Relaxed crystal structures

NaMgCl3 (Pnma), relaxed in r2SCAN:
{"group": "Pnma", "cell": {"a": 6.895, "b": 9.536, "c": 6.515}, "sites": [["Na", "4c", 0.0826, 0.25, 0.4707], ["Mg", "4a", 0, 0, 0], ["Cl", "4c", -0.0363, 0.25, 0.8784], ["Cl", "8d", 0.193, 0.5609, 0.6875]]}

NaMgBr3 (Pnma), relaxed in r2SCAN:
{"group": "Pnma", "cell": {"a": 7.352, "b": 10.182, "c": 6.915}, "sites": [["Na", "4c", 0.0893, 0.25, 0.4671], ["Mg", "4a", 0, 0, 0], ["Br", "4c", -0.0372, 0.25, 0.8727], ["Br", "8d", 0.1902, 0.5627, 0.6842]]}

NaMgBr2Cl (Pnma), relaxed in r2SCAN:
{"group": "Pnma", "cell": {"a": 7.334, "b": 9.632, "c": 6.93}, "sites": [["Na", "4c", 0.0901, 0.25, 0.5049], ["Mg", "4a", 0, 0, 0], ["Cl", "4c", -0.0352, 0.25, 0.8907], ["Br", "8d", 0.1855, 0.5576, 0.6791]]}

NaMgBrCl2 (Pnma), relaxed in r2SCAN:
{"group": "Pnma", "cell": {"a": 6.925, "b": 10.098, "c": 6.56}, "sites": [["Na", "4c", 0.0752, 0.25, 0.438], ["Mg", "4a", 0, 0, 0], ["Br", "4c", -0.0385, 0.25, 0.8674], ["Cl", "8d", 0.199, 0.5632, 0.694]]}

NaSrI2Br (Pnma), relaxed in r2SCAN:
{"group": "Pnma", "cell": {"a": 8.6, "b": 10.722, "c": 7.634}, "sites": [["Sr", "4c", 0.1138, 0.25, 0.4948], ["Na", "4a", 0, 0, 0], ["Br", "4c", -0.0553, 0.25, 0.8525], ["I", "8d", 0.175, 0.5657, 0.6636]]}
